Relaxed structures from a DFT study of Sn on C's site in SiC (P63mc)

They can include metastable forms and reference structures, such as a clean host or a free molecule. Learned potentials proposed many of the starting structures, and made any amorphous part.

A periodic cell (C47Si48Sn), relaxed in r2SCAN:
96
Lattice="0 0 10.0772 9.2335 5.3309 0 0 10.6619 0" pbc="T T T"
Si 4.635 2.676 0.007
Si 0.001 5.321 0.002
Si 3.097 5.34 0.007
Si 6.165 5.335 0.002
Si 1.54 7.976 0.007
Si 4.601 8.007 0.007
Si 3.071 10.667 0.002
Si 6.139 10.672 0.007
Si 7.697 13.307 0.006
C 1.595 2.697 1.79
C 7.638 8.028 1.787
C 0 10.596 1.788
C 4.63 2.673 1.887
C 0 5.319 1.894
C 3.092 5.337 1.887
C 6.166 5.336 1.895
C 1.539 7.979 1.887
C 4.603 8.004 1.887
C 3.068 10.667 1.894
C 6.142 10.669 1.887
C 7.696 13.311 1.887
Si 9.231 7.106 2.116
Si 3.088 1.79 2.508
Si 1.555 4.444 2.508
Si 4.625 4.447 2.52
Si -0.001 7.096 2.521
Si 3.077 7.106 2.522
Si 6.144 7.121 2.508
Si 1.532 9.755 2.508
Si 4.606 9.778 2.521
Si 7.676 9.775 2.508
Si 6.155 12.438 2.522
Si 7.701 15.087 2.508
Sn 0.001 1.777 4.406
C 4.63 4.449 4.413
C 1.6 4.529 4.409
C 0.001 7.091 4.413
C 3.079 7.106 4.407
C 6.05 7.119 4.409
C 1.586 9.672 4.41
C 4.603 9.781 4.413
C 7.631 9.863 4.409
C 3.185 12.447 4.409
C 6.156 12.44 4.407
C 7.652 15.008 4.409
Si 0 5.323 5.035
Si 6.164 5.335 5.034
Si 3.122 5.375 5.037
Si 1.557 7.934 5.037
Si 4.559 8.012 5.037
Si 3.073 10.664 5.035
Si 6.111 10.707 5.037
Si 4.678 13.342 5.037
Si 7.68 13.268 5.037
Si 1.859 2.848 5.172
Si 7.379 8.182 5.172
Si 0.004 10.294 5.171
C 0.001 5.325 6.92
C 3.098 5.342 6.926
C 6.161 5.333 6.92
C 1.541 7.973 6.927
C 4.599 8.007 6.927
C 3.074 10.664 6.921
C 6.138 10.673 6.927
C 4.637 13.337 6.927
C 7.696 13.305 6.927
C 1.601 2.7 7.018
C 7.635 8.031 7.018
C 0.001 10.591 7.017
Si 0.002 3.563 7.557
Si 3.133 3.584 7.598
Si 1.549 6.204 7.561
Si 4.627 6.233 7.561
Si 7.689 6.215 7.556
Si 0.003 8.824 7.598
Si 3.063 8.885 7.561
Si 6.105 8.916 7.598
Si 1.549 11.546 7.557
Si 7.688 11.536 7.561
Si 4.61 11.564 7.561
Si 6.174 14.216 7.561
C 0.002 3.556 9.44
C 7.695 6.219 9.439
C 1.543 11.55 9.44
C 3.13 3.583 9.455
C 1.548 6.204 9.456
C 4.63 6.233 9.456
C 0.003 8.828 9.455
C 3.064 8.888 9.456
C 6.108 8.914 9.455
C 7.691 11.535 9.456
C 4.608 11.564 9.456
C 6.175 14.218 9.456
Si 1.58 2.688 10.014
Si 7.656 8.019 10.013
Si 0.001 10.615 10.013

A periodic cell (C47Si48Sn, charge +2), relaxed in r2SCAN:
96
Lattice="0 0 10.0772 9.2335 5.3309 0 0 10.6619 0" pbc="T T T"
Si 0.004 5.325 0
Si 3.099 5.343 0.007
Si 6.16 5.331 0.003
Si 1.544 7.98 0.006
Si 4.602 8.003 0.004
Si 6.146 10.671 0.005
Si 4.639 13.336 0.008
Si 7.695 13.307 0.004
C 1.602 2.7 1.783
C 7.64 8.019 1.785
C 9.227 15.927 1.784
C 0.003 5.319 1.895
C 3.094 5.343 1.889
C 6.163 5.333 1.896
C 1.536 7.989 1.892
C 4.608 8.005 1.886
C 3.071 10.668 1.894
C 6.15 10.659 1.892
C 4.636 13.332 1.889
C 7.697 13.31 1.886
Si 0.008 1.776 2.067
Si 3.094 1.791 2.496
Si 1.561 4.449 2.497
Si 4.623 4.444 2.515
Si 3.077 7.115 2.508
Si 6.142 7.114 2.491
Si 1.526 9.772 2.483
Si 4.607 9.776 2.512
Si 7.689 9.759 2.482
Si 6.16 12.431 2.508
Si 9.232 12.427 2.514
Si 7.693 15.084 2.493
Sn 0.026 1.789 4.372
C 4.619 4.444 4.41
C 1.602 4.533 4.406
C 3.064 7.144 4.4
C 6.058 7.095 4.405
C 7.706 9.737 4.404
C 1.515 9.797 4.404
C 4.596 9.775 4.411
C 3.174 12.449 4.406
C 6.17 12.401 4.4
C 9.225 12.42 4.411
C 7.628 15.011 4.405
Si 3.114 5.386 5.043
Si 4.541 8.021 5.049
Si 3.074 10.687 5.05
Si 7.673 13.246 5.048
Si 4.675 13.331 5.043
Si 0.024 5.319 5.05
Si 6.13 5.312 5.051
Si 1.522 7.956 5.051
Si 6.108 10.669 5.052
Si 1.879 2.873 5.201
Si 7.293 8.134 5.24
Si 9.142 15.583 5.231
C 0.005 5.327 6.924
C 3.096 5.348 6.926
C 6.154 5.327 6.926
C 1.538 7.988 6.926
C 4.603 8.006 6.928
C 3.077 10.666 6.923
C 6.149 10.662 6.927
C 4.641 13.332 6.926
C 7.696 13.306 6.928
C 1.609 2.705 7.026
C 7.655 8.009 7.016
C 9.225 15.946 7.015
Si 0.018 3.57 7.569
Si 3.143 3.59 7.606
Si 1.551 6.208 7.567
Si 4.623 6.231 7.571
Si 7.669 6.2 7.583
Si -0.001 8.815 7.609
Si 3.065 8.89 7.569
Si 6.097 8.916 7.61
Si 7.695 11.534 7.569
Si 1.561 11.554 7.566
Si 4.614 11.563 7.567
Si 6.17 14.211 7.57
C 0.005 3.556 9.442
C 7.691 6.215 9.446
C 1.544 11.55 9.44
C 3.136 3.585 9.457
C 1.549 6.209 9.458
C 4.63 6.232 9.458
C 0.003 8.834 9.454
C 3.068 8.888 9.456
C 6.118 8.909 9.455
C 7.694 11.536 9.456
C 4.615 11.56 9.458
C 6.175 14.217 9.458
Si 1.589 2.692 10.006
Si 7.661 8.015 10.005
Si 0.001 10.618 10.005
Si 3.076 10.666 10.076

A periodic cell (C47Si48Sn, charge +2, atomic moments summing to 1.3 μB), relaxed in r2SCAN:
96
Lattice="0 0 10.0772 9.2335 5.3309 0 0 10.6619 0" pbc="T T T"
Si 0.002 5.327 -0.001
Si 3.094 5.343 0.003
Si 6.16 5.333 0.001
Si 1.543 7.978 0.006
Si 4.601 8.004 0.005
Si 3.076 10.664 -0.001
Si 6.142 10.673 0.005
Si 4.636 13.334 0.003
Si 7.694 13.309 0.006
C 1.603 2.702 1.779
C 7.643 8.028 1.787
C 0.002 10.6 1.789
C 4.63 2.673 1.886
C 0.001 5.322 1.894
C 3.092 5.338 1.886
C 6.166 5.336 1.895
C 1.54 7.984 1.889
C 4.608 8.004 1.889
C 3.071 10.666 1.893
C 6.145 10.668 1.888
C 7.697 13.315 1.889
Si 0.011 1.784 2.061
Si 3.09 1.788 2.486
Si 1.555 4.446 2.487
Si 4.625 4.447 2.512
Si 0 7.099 2.514
Si 3.079 7.109 2.508
Si 6.147 7.119 2.492
Si 1.535 9.759 2.491
Si 4.609 9.778 2.513
Si 7.681 9.776 2.491
Si 6.157 12.438 2.508
Si 7.7 15.09 2.493
C 4.627 4.448 4.409
C 1.571 4.493 4.402
C 3.076 7.11 4.4
C 6.093 7.112 4.407
Sn 9.228 7.104 4.371
C 1.568 9.717 4.406
C 4.605 9.778 4.41
C 7.66 9.825 4.406
C 3.138 12.439 4.402
C 6.157 12.435 4.4
C 9.232 12.425 4.411
C 7.668 15.047 4.408
Si 6.153 5.329 5.049
Si 3.122 5.371 5.043
Si 1.548 7.936 5.046
Si 4.559 8.015 5.044
Si 3.08 10.658 5.049
Si 6.108 10.7 5.046
Si 9.232 10.665 5.049
Si 4.673 13.344 5.043
Si 7.682 13.267 5.044
Si 1.906 2.876 5.215
Si 7.337 8.202 5.224
Si 0 10.248 5.226
C 0 5.329 6.923
C 3.091 5.34 6.923
C 6.156 5.33 6.924
C 1.54 7.979 6.927
C 4.602 8.003 6.926
C 3.077 10.661 6.923
C 6.142 10.67 6.926
C 4.632 13.333 6.923
C 7.694 13.309 6.926
C 1.582 2.689 7.006
C 7.644 8.023 7.02
C -0.001 10.602 7.021
Si 3.141 3.589 7.601
Si 1.547 6.207 7.567
Si 4.624 6.231 7.567
Si 7.676 6.207 7.573
Si 0.001 8.813 7.61
Si 3.066 8.883 7.568
Si 6.096 8.919 7.609
Si 9.232 8.907 7.57
Si 1.558 11.535 7.57
Si 7.688 11.538 7.568
Si 4.612 11.561 7.567
Si 6.17 14.214 7.567
C 0.003 3.558 9.44
C 3.126 3.58 9.449
C 7.694 6.218 9.443
C 1.544 11.549 9.441
C 1.547 6.207 9.456
C 4.628 6.231 9.456
C 0.002 8.832 9.457
C 3.067 8.887 9.457
C 6.112 8.912 9.457
C 7.691 11.538 9.457
C 4.611 11.562 9.456
C 6.172 14.218 9.456
Si 1.582 2.689 10.001
Si 7.657 8.019 10.005
Si 0.002 10.616 10.006

A periodic cell (C47Si48Sn, charge +4), relaxed in r2SCAN:
96
Lattice="0 0 10.0772 9.2335 5.3309 0 0 10.6619 0" pbc="T T T"
Si 6.156 5.33 0.002
Si 1.547 7.981 0.009
Si 4.601 8 0.007
Si 6.147 10.675 0.007
Si 7.691 13.31 0.01
C 1.625 2.716 1.755
C 7.659 8.025 1.801
C 0.007 10.619 1.808
C 4.636 2.676 1.881
C 0.005 5.326 1.893
C 3.097 5.342 1.881
C 6.168 5.337 1.896
C 1.542 7.991 1.893
C 4.617 8.005 1.891
C 3.076 10.668 1.892
C 6.152 10.666 1.891
C 7.701 13.322 1.893
Si 0.049 1.812 2.018
Si 3.098 1.789 2.46
Si 4.628 4.449 2.501
Si 1.561 4.455 2.462
Si 0.003 7.103 2.51
Si 3.083 7.116 2.496
Si 6.152 7.116 2.482
Si 1.54 9.768 2.483
Si 4.614 9.778 2.508
Si 7.69 9.777 2.481
Si 6.164 12.438 2.496
Si 7.699 15.096 2.486
C 4.623 4.446 4.403
C 1.544 4.463 4.387
C 3.07 7.12 4.394
C 6.125 7.102 4.404
Sn 9.217 7.086 4.35
C 1.539 9.772 4.404
C 4.602 9.774 4.409
C 7.695 9.771 4.402
C 3.094 12.43 4.387
C 6.159 12.422 4.394
C 9.227 12.424 4.41
C 7.672 15.073 4.407
Si 3.126 5.376 5.044
Si 4.678 13.347 5.044
Si 6.142 5.321 5.061
Si 1.532 7.937 5.059
Si 4.553 8.019 5.053
Si 3.08 10.655 5.061
Si 6.098 10.687 5.058
Si 9.231 10.667 5.061
Si 7.682 13.26 5.054
Si 1.981 2.923 5.233
Si 7.288 8.208 5.274
Si 9.211 15.537 5.281
C 3.083 5.339 6.914
C 6.15 5.326 6.927
C 1.536 7.984 6.931
C 4.602 7.999 6.927
C 3.078 10.657 6.925
C 6.144 10.663 6.929
C 9.231 10.663 6.925
C 4.627 13.325 6.914
C 7.69 13.31 6.929
C 1.539 2.664 6.962
C 7.648 8.012 7.029
C 9.226 15.934 7.039
Si 3.154 3.596 7.59
Si 1.541 6.21 7.573
Si 4.622 6.229 7.572
Si 7.663 6.197 7.591
Si 3.065 8.881 7.575
Si 6.085 8.92 7.623
Si 9.221 8.917 7.574
Si 1.56 11.519 7.575
Si 7.686 11.539 7.576
Si 4.61 11.554 7.572
Si 9.23 14.133 7.63
Si 6.168 14.213 7.573
C 0.005 3.559 9.437
C 3.122 3.578 9.429
C 1.546 11.551 9.439
C 1.546 6.212 9.455
C 4.627 6.229 9.455
C 7.691 6.217 9.451
C 0.002 8.838 9.472
C 3.069 8.886 9.459
C 6.118 8.908 9.466
C 7.692 11.541 9.459
C 4.614 11.558 9.455
C 6.17 14.217 9.455
Si 1.587 2.693 9.98
Si 7.663 8.015 10.002
Si 0.001 10.625 10.005
Si 0.002 5.332 10.073
Si 3.092 5.348 10.071
Si 3.08 10.662 10.073
Si 4.639 13.33 10.071

A periodic cell (C47Si48Sn, charge +4, atomic moments summing to 1.3 μB), relaxed in r2SCAN:
96
Lattice="0 0 10.0772 9.2335 5.3309 0 0 10.6619 0" pbc="T T T"
Si 3.092 5.346 0.004
Si 6.153 5.328 0.001
Si 1.549 7.981 0.004
Si 4.602 7.998 0.002
Si 6.149 10.676 0.002
Si 4.638 13.33 0.004
Si 7.689 13.311 0.003
C 1.588 2.694 1.822
C 7.653 8.018 1.821
C 9.232 15.944 1.823
C 0.004 5.326 1.894
C 3.092 5.34 1.886
C 6.162 5.332 1.896
C 1.539 7.989 1.888
C 4.612 8.004 1.885
C 3.076 10.666 1.893
C 6.151 10.662 1.886
C 4.631 13.333 1.887
C 7.698 13.315 1.885
Si 0.005 1.779 2.007
Si 4.62 4.444 2.51
Si 1.556 4.465 2.489
Si 0.001 7.104 2.509
Si 3.08 7.113 2.5
Si 6.134 7.108 2.486
Si 1.546 9.759 2.481
Si 4.614 9.775 2.508
Si 7.688 9.785 2.48
Si 3.104 12.442 2.488
Si 6.159 12.435 2.5
Si 7.684 15.081 2.489
Sn 0.013 1.779 4.369
C 4.621 4.445 4.409
C 1.573 4.503 4.401
C 3.074 7.127 4.394
C 6.102 7.099 4.401
C 1.543 9.774 4.399
C 4.605 9.775 4.409
C 7.701 9.775 4.398
C 3.135 12.438 4.4
C 6.162 12.419 4.394
C 9.229 12.428 4.41
C 7.653 15.047 4.402
Si 3.121 5.379 5.047
Si 4.544 8.022 5.05
Si 4.674 13.341 5.047
Si 7.677 13.251 5.048
Si 0.012 5.338 5.059
Si 6.137 5.316 5.06
Si 1.538 7.937 5.054
Si 3.085 10.668 5.059
Si 6.099 10.693 5.054
Si 1.921 2.895 5.211
Si 7.266 8.211 5.235
Si 9.196 15.526 5.231
C 0.004 5.333 6.926
C 3.09 5.341 6.924
C 6.153 5.328 6.927
C 1.54 7.989 6.926
C 4.608 8.001 6.925
C 3.082 10.662 6.926
C 6.151 10.665 6.925
C 4.631 13.331 6.924
C 7.694 13.314 6.925
C 1.575 2.686 6.997
C 7.678 8.004 6.989
C -0.001 10.634 6.994
Si 0.01 3.585 7.572
Si 3.143 3.591 7.605
Si 1.549 6.211 7.572
Si 4.622 6.228 7.572
Si 7.666 6.199 7.577
Si 0.001 8.811 7.609
Si 3.069 8.887 7.572
Si 6.094 8.921 7.608
Si 1.569 11.54 7.57
Si 7.694 11.54 7.572
Si 4.614 11.561 7.572
Si 6.167 14.213 7.572
C 0.004 3.557 9.446
C 7.694 6.217 9.447
C 1.544 11.55 9.447
C 3.119 3.576 9.461
C 1.547 6.213 9.456
C 4.626 6.228 9.456
C 0.002 8.846 9.46
C 3.072 8.887 9.455
C 6.127 8.903 9.458
C 7.695 11.541 9.455
C 4.616 11.558 9.456
C 6.169 14.217 9.456
Si 1.579 2.688 9.999
Si 7.664 8.014 9.999
Si 0.001 10.623 10
Si 0.004 5.336 10.076
Si 3.084 10.661 10.075

A periodic cell (C47Si48Sn, charge -2), relaxed in r2SCAN:
96
Lattice="0 0 10.0772 9.2335 5.3309 0 0 10.6619 0" pbc="T T T"
C 1.593 2.696 1.788
C 7.641 8.029 1.778
C 0.003 10.597 1.778
C 4.631 2.673 1.878
C 0.003 5.32 1.878
C 3.093 5.337 1.878
C 6.164 5.334 1.879
C 1.541 7.982 1.877
C 4.605 8.005 1.875
C 3.072 10.668 1.877
C 6.145 10.669 1.877
C 7.697 13.311 1.875
Si 9.23 7.105 2.147
Si 3.087 1.787 2.506
Si 1.552 4.444 2.506
Si 4.627 4.447 2.518
Si 0.001 7.094 2.516
Si 3.078 7.107 2.523
Si 6.145 7.119 2.505
Si 1.535 9.759 2.503
Si 4.606 9.779 2.516
Si 7.681 9.775 2.503
Si 6.156 12.438 2.523
Si 7.699 15.088 2.505
C 4.627 4.448 4.405
C 1.586 4.529 4.399
C 3.07 7.105 4.406
C 6.039 7.106 4.39
C 1.596 9.682 4.389
C 4.596 9.783 4.4
C 7.643 9.867 4.389
C 3.177 12.436 4.398
C 6.151 12.433 4.406
C 9.232 12.416 4.399
C 7.635 15.004 4.39
Sn 9.189 7.082 4.46
Si 6.159 5.332 5.023
Si 3.117 5.363 5.036
Si 1.54 7.951 5.038
Si 4.567 8.019 5.041
Si 3.069 10.66 5.026
Si 6.118 10.684 5.038
Si 9.228 10.655 5.026
Si 4.665 13.344 5.036
Si 7.69 13.272 5.041
Si 1.856 2.847 5.172
Si 7.319 8.21 5.192
Si 9.232 15.561 5.191
C 0 5.325 6.916
C 3.094 5.341 6.922
C 6.165 5.335 6.913
C 1.548 7.968 6.922
C 4.591 8.002 6.923
C 3.073 10.663 6.916
C 6.136 10.683 6.922
C 4.635 13.335 6.922
C 7.687 13.302 6.923
C 1.593 2.696 7.016
C 7.644 8.032 7.026
C 0.005 10.6 7.025
Si 1.539 0.894 7.548
Si 0.006 3.55 7.548
Si 4.622 6.241 7.546
Si 3.069 8.874 7.548
Si 7.681 11.546 7.547
Si 6.179 14.208 7.546
Si 3.128 3.582 7.564
Si 1.557 6.208 7.555
Si 7.705 6.224 7.553
Si 0.004 8.821 7.552
Si 6.102 8.919 7.553
Si 4.617 11.568 7.555
C 0.011 3.563 9.434
C 3.135 3.586 9.439
C 1.553 6.208 9.449
C 4.636 6.237 9.444
C 7.696 6.219 9.437
C 0.011 8.833 9.433
C 3.071 8.893 9.447
C 6.117 8.919 9.434
C 7.699 11.539 9.446
C 1.553 11.553 9.434
C 4.615 11.566 9.449
C 6.181 14.222 9.445
Si 1.582 2.689 10.009
Si 7.663 8.021 10.001
Si 0.007 10.62 10.001
Si 0.008 5.325 10.067
Si 3.102 5.344 10.073
Si 6.169 5.337 10.067
Si 1.545 7.981 10.071
Si 4.608 8.012 10.07
Si 3.078 10.67 10.067
Si 6.146 10.673 10.071
Si 4.641 13.34 10.073
Si 7.705 13.311 10.07

A periodic cell (C47Si48Sn, charge -1, atomic moments summing to 0.3 μB), relaxed in r2SCAN:
96
Lattice="0 0 10.0772 9.2335 5.3309 0 0 10.6619 0" pbc="T T T"
Si 4.637 2.677 0.004
Si 0.004 5.323 -0.001
Si 3.099 5.341 0.004
Si 6.167 5.336 -0.001
Si 1.542 7.978 0.004
Si 4.604 8.009 0.003
Si 3.074 10.668 -0.001
Si 6.142 10.672 0.003
Si 7.7 13.309 0.002
C 1.594 2.696 1.792
C 7.64 8.028 1.787
C 0.001 10.597 1.787
C 4.63 2.673 1.886
C 0.001 5.32 1.889
C 3.092 5.337 1.886
C 6.165 5.335 1.89
C 1.54 7.981 1.886
C 4.604 8.004 1.885
C 3.07 10.667 1.889
C 6.144 10.669 1.885
C 7.696 13.311 1.885
Si 9.231 7.106 2.14
Si 3.088 1.787 2.511
Si 1.554 4.444 2.511
Si 4.626 4.447 2.523
Si 0 7.095 2.522
Si 3.078 7.107 2.527
Si 6.145 7.119 2.51
Si 1.534 9.757 2.51
Si 4.606 9.779 2.522
Si 7.678 9.775 2.51
Si 6.155 12.438 2.526
Si 7.7 15.088 2.51
C 4.629 4.449 4.412
C 1.593 4.531 4.407
C 0 7.089 4.41
C 3.076 7.106 4.41
C 6.045 7.112 4.403
Sn 9.213 7.097 4.437
C 1.592 9.677 4.403
C 4.601 9.782 4.411
C 7.637 9.865 4.403
C 3.183 12.44 4.407
C 6.154 12.438 4.41
C 7.644 15.007 4.404
Si 6.161 5.333 5.033
Si 3.12 5.368 5.041
Si 1.55 7.942 5.041
Si 4.564 8.016 5.043
Si 3.071 10.662 5.035
Si 6.115 10.697 5.041
Si 9.231 10.655 5.034
Si 4.671 13.344 5.041
Si 7.685 13.271 5.043
Si 1.864 2.852 5.178
Si 7.349 8.196 5.185
Si 0.002 10.263 5.185
C 0 5.325 6.922
C 3.095 5.342 6.928
C 6.163 5.334 6.92
C 1.544 7.971 6.928
C 4.595 8.004 6.929
C 3.074 10.664 6.923
C 6.136 10.678 6.928
C 4.636 13.335 6.928
C 7.691 13.304 6.929
C 1.596 2.697 7.022
C 7.639 8.031 7.025
C 0.003 10.595 7.024
Si 0.004 3.555 7.556
Si 3.13 3.583 7.582
Si 1.553 6.206 7.562
Si 4.624 6.238 7.556
Si 7.697 6.219 7.558
Si 0.003 8.822 7.578
Si 3.066 8.879 7.558
Si 6.103 8.917 7.578
Si 7.684 11.541 7.557
Si 1.543 11.551 7.556
Si 4.614 11.566 7.562
Si 6.176 14.211 7.557
C 0.006 3.559 9.441
C 3.132 3.584 9.45
C 7.695 6.218 9.441
C 0.007 8.83 9.447
C 6.112 8.916 9.447
C 1.548 11.551 9.441
C 1.55 6.206 9.456
C 4.632 6.234 9.453
C 3.067 8.89 9.454
C 7.694 11.537 9.454
C 4.611 11.565 9.456
C 6.178 14.22 9.454
Si 1.581 2.688 10.014
Si 7.659 8.02 10.011
Si 0.004 10.618 10.011

A periodic cell (C47Si48Sn, charge +1, atomic moments summing to 0.7 μB), relaxed in r2SCAN:
96
Lattice="0 0 10.0772 9.2335 5.3309 0 0 10.6619 0" pbc="T T T"
Si 0.003 5.324 0
Si 3.098 5.342 0.007
Si 6.163 5.334 0.002
Si 1.542 7.978 0.006
Si 4.603 8.006 0.004
Si 3.074 10.667 0
Si 6.143 10.672 0.005
Si 4.637 13.337 0.007
Si 7.696 13.308 0.005
C 1.598 2.699 1.786
C 7.639 8.025 1.786
C 9.231 15.928 1.786
C 0.002 5.319 1.894
C 3.094 5.341 1.888
C 6.165 5.335 1.895
C 1.539 7.984 1.889
C 4.606 8.005 1.886
C 3.069 10.668 1.894
C 6.146 10.665 1.888
C 4.634 13.334 1.888
C 7.697 13.311 1.886
Si 0.003 1.777 2.093
Si 3.091 1.791 2.501
Si 1.559 4.448 2.502
Si 4.625 4.446 2.517
Si -0.001 7.096 2.517
Si 3.078 7.111 2.514
Si 6.144 7.118 2.499
Si 1.529 9.763 2.496
Si 4.607 9.778 2.516
Si 7.682 9.769 2.495
Si 6.158 12.435 2.514
Si 7.697 15.085 2.5
Sn 0.01 1.777 4.383
C 4.625 4.448 4.411
C 1.601 4.534 4.407
C 3.074 7.125 4.403
C 6.057 7.108 4.407
C 1.552 9.727 4.408
C 4.601 9.779 4.411
C 7.663 9.808 4.408
C 3.177 12.448 4.407
C 6.162 12.421 4.403
C 9.23 12.423 4.412
C 7.64 15.008 4.407
Si 0.012 5.324 5.042
Si 6.148 5.323 5.042
Si 3.119 5.382 5.039
Si 1.541 7.947 5.043
Si 4.551 8.017 5.042
Si 3.073 10.675 5.041
Si 6.112 10.689 5.043
Si 4.677 13.337 5.04
Si 7.676 13.257 5.041
Si 1.871 2.866 5.187
Si 7.34 8.158 5.202
Si 9.188 15.608 5.199
C 0.004 5.327 6.922
C 3.098 5.346 6.926
C 6.158 5.331 6.922
C 1.54 7.98 6.926
C 4.602 8.007 6.927
C 3.076 10.665 6.921
C 6.144 10.668 6.926
C 4.64 13.335 6.926
C 7.696 13.306 6.927
C 1.606 2.704 7.022
C 7.646 8.021 7.013
C 9.23 15.932 7.015
Si 0.012 3.567 7.562
Si 3.139 3.588 7.602
Si 1.551 6.207 7.564
Si 4.626 6.233 7.565
Si 7.68 6.207 7.568
Si 0.002 8.82 7.603
Si 3.065 8.888 7.564
Si 6.103 8.917 7.603
Si 7.692 11.535 7.564
Si 1.555 11.55 7.561
Si 4.612 11.564 7.563
Si 6.173 14.214 7.565
C 0.004 3.557 9.44
C 7.694 6.218 9.441
C 1.544 11.55 9.439
C 3.133 3.584 9.456
C 1.549 6.207 9.456
C 4.63 6.233 9.456
C 0.004 8.832 9.454
C 3.067 8.888 9.456
C 6.114 8.912 9.453
C 7.693 11.536 9.455
C 4.612 11.562 9.456
C 6.176 14.218 9.456
Si 1.585 2.691 10.009
Si 7.659 8.018 10.009
Si 0.002 10.617 10.009

A periodic cell (C47Si48Sn, charge +3, atomic moments summing to 0.7 μB), relaxed in r2SCAN:
96
Lattice="0 0 10.0772 9.2335 5.3309 0 0 10.6619 0" pbc="T T T"
Si 6.162 5.33 0
Si 1.55 7.98 0.005
Si 4.606 8.001 0.003
Si 6.151 10.673 0.004
Si 7.697 13.309 0.005
C 1.619 2.709 1.767
C 7.655 8.023 1.792
C 0.005 10.608 1.794
C 0.009 5.323 1.891
C 3.1 5.342 1.882
C 6.17 5.335 1.894
C 1.544 7.99 1.891
C 4.617 8.004 1.886
C 3.078 10.668 1.89
C 6.156 10.663 1.889
C 4.64 13.335 1.882
C 7.704 13.316 1.887
Si 0.036 1.796 2.035
Si 4.63 4.446 2.506
Si 1.566 4.453 2.476
Si 0.006 7.1 2.509
Si 3.085 7.115 2.5
Si 6.152 7.115 2.485
Si 1.538 9.77 2.48
Si 4.615 9.777 2.507
Si 7.694 9.77 2.479
Si 6.166 12.435 2.5
Si 3.102 12.452 2.475
Si 7.701 15.09 2.488
Sn 0.008 1.77 4.357
C 4.625 4.444 4.404
C 1.579 4.499 4.394
C 3.071 7.13 4.394
C 6.096 7.099 4.403
C 1.533 9.783 4.402
C 4.604 9.774 4.407
C 7.704 9.757 4.401
C 3.141 12.44 4.394
C 6.168 12.412 4.394
C 9.23 12.423 4.408
C 7.655 15.041 4.405
Si 3.122 5.378 5.041
Si 4.551 8.019 5.049
Si 4.678 13.337 5.041
Si 7.681 13.253 5.048
Si 0.014 5.329 5.053
Si 6.14 5.316 5.054
Si 1.532 7.945 5.053
Si 3.082 10.67 5.053
Si 6.106 10.679 5.053
Si 1.923 2.891 5.208
Si 7.292 8.176 5.256
Si 9.184 15.555 5.257
C 0.005 5.329 6.922
C 3.094 5.343 6.917
C 6.156 5.327 6.924
C 1.541 7.985 6.926
C 4.606 8.002 6.926
C 3.082 10.661 6.922
C 6.151 10.662 6.925
C 4.638 13.328 6.917
C 7.697 13.307 6.926
C 1.581 2.686 6.992
C 7.656 8.011 7.021
C 9.23 15.939 7.025
Si 0.007 3.578 7.57
Si 3.149 3.591 7.593
Si 1.551 6.208 7.568
Si 4.626 6.229 7.569
Si 7.67 6.199 7.585
Si 0.002 8.807 7.618
Si 3.069 8.885 7.57
Si 6.094 8.918 7.616
Si 1.565 11.536 7.569
Si 7.694 11.536 7.57
Si 4.616 11.559 7.567
Si 6.172 14.211 7.569
C 0.01 3.557 9.437
C 3.133 3.582 9.439
C 7.696 6.216 9.447
C 1.55 11.551 9.438
C 1.552 6.21 9.454
C 4.633 6.231 9.454
C 0.007 8.836 9.461
C 3.073 8.887 9.455
C 6.122 8.908 9.459
C 7.697 11.538 9.455
C 4.619 11.559 9.454
C 6.177 14.217 9.454
Si 1.593 2.693 9.99
Si 7.666 8.015 10.002
Si 0.005 10.621 10.003
Si 0.008 5.328 10.073
Si 3.1 5.345 10.075
Si 3.083 10.664 10.072
Si 4.643 13.333 10.075

A periodic cell (C47Si48Sn, charge +3, atomic moments summing to 2 μB), relaxed in r2SCAN:
96
Lattice="0 0 10.0772 9.2335 5.3309 0 0 10.6619 0" pbc="T T T"
Si 0 5.332 0.001
Si 3.089 5.343 0.006
Si 6.153 5.328 0.002
Si 1.545 7.978 0.004
Si 4.6 7.998 0.005
Si 3.08 10.658 0.001
Si 6.144 10.674 0.004
Si 4.634 13.329 0.006
Si 7.689 13.31 0.005
C 1.582 2.689 1.827
C 7.651 8.02 1.825
C -0.001 10.61 1.826
C 4.626 2.67 1.887
C -0.001 5.324 1.895
C 3.088 5.334 1.887
C 6.16 5.332 1.897
C 1.538 7.982 1.886
C 4.607 8.001 1.887
C 3.072 10.663 1.895
C 6.144 10.666 1.886
C 7.695 13.314 1.887
Si 9.232 7.106 2.034
Si 4.619 4.443 2.514
Si 1.551 4.459 2.496
Si 3.077 7.106 2.508
Si 6.131 7.109 2.496
Si 1.548 9.749 2.494
Si 4.612 9.773 2.515
Si 7.679 9.791 2.494
Si 3.099 12.438 2.495
Si 6.154 12.437 2.508
Si 9.232 12.433 2.515
Si 7.684 15.081 2.496
C 4.624 4.445 4.412
C 1.57 4.497 4.405
C 3.077 7.108 4.4
C 6.09 7.108 4.407
Sn 9.232 7.111 4.396
C 1.575 9.713 4.404
C 4.609 9.775 4.412
C 7.66 9.833 4.405
C 3.142 12.435 4.405
C 6.156 12.436 4.4
C 9.232 12.428 4.413
C 7.663 15.045 4.407
Si 3.123 5.373 5.046
Si 1.552 7.93 5.047
Si 4.553 8.014 5.045
Si 6.106 10.706 5.047
Si 4.677 13.343 5.046
Si 7.679 13.261 5.045
Si -0.001 5.339 5.054
Si 6.147 5.325 5.055
Si 3.086 10.655 5.054
Si 1.916 2.882 5.203
Si 7.321 8.214 5.198
Si 0.003 10.225 5.199
C 0 5.331 6.926
C 3.089 5.337 6.927
C 6.154 5.328 6.926
C 1.54 7.981 6.927
C 4.605 8 6.926
C 3.079 10.659 6.926
C 6.144 10.668 6.927
C 4.628 13.331 6.927
C 7.693 13.313 6.926
C 1.571 2.682 6.995
C 7.662 8.014 6.993
C 0 10.622 6.994
Si 0 3.58 7.567
Si 3.137 3.586 7.604
Si 1.546 6.209 7.57
Si 4.622 6.228 7.57
Si 7.672 6.205 7.567
Si 0.001 8.816 7.602
Si 3.068 8.882 7.569
Si 6.099 8.917 7.602
Si 1.563 11.534 7.568
Si 7.689 11.54 7.57
Si 4.613 11.558 7.57
Si 6.167 14.213 7.57
C 0.001 3.555 9.447
C 7.693 6.217 9.447
C 1.542 11.548 9.447
C 3.113 3.573 9.462
C 1.544 6.208 9.457
C 4.624 6.227 9.457
C 0.001 8.843 9.46
C 3.069 8.885 9.456
C 6.121 8.904 9.46
C 7.691 11.54 9.456
C 4.611 11.558 9.457
C 6.167 14.216 9.457
Si 1.573 2.683 10.006
Si 7.66 8.015 10.005
Si 0 10.62 10.006
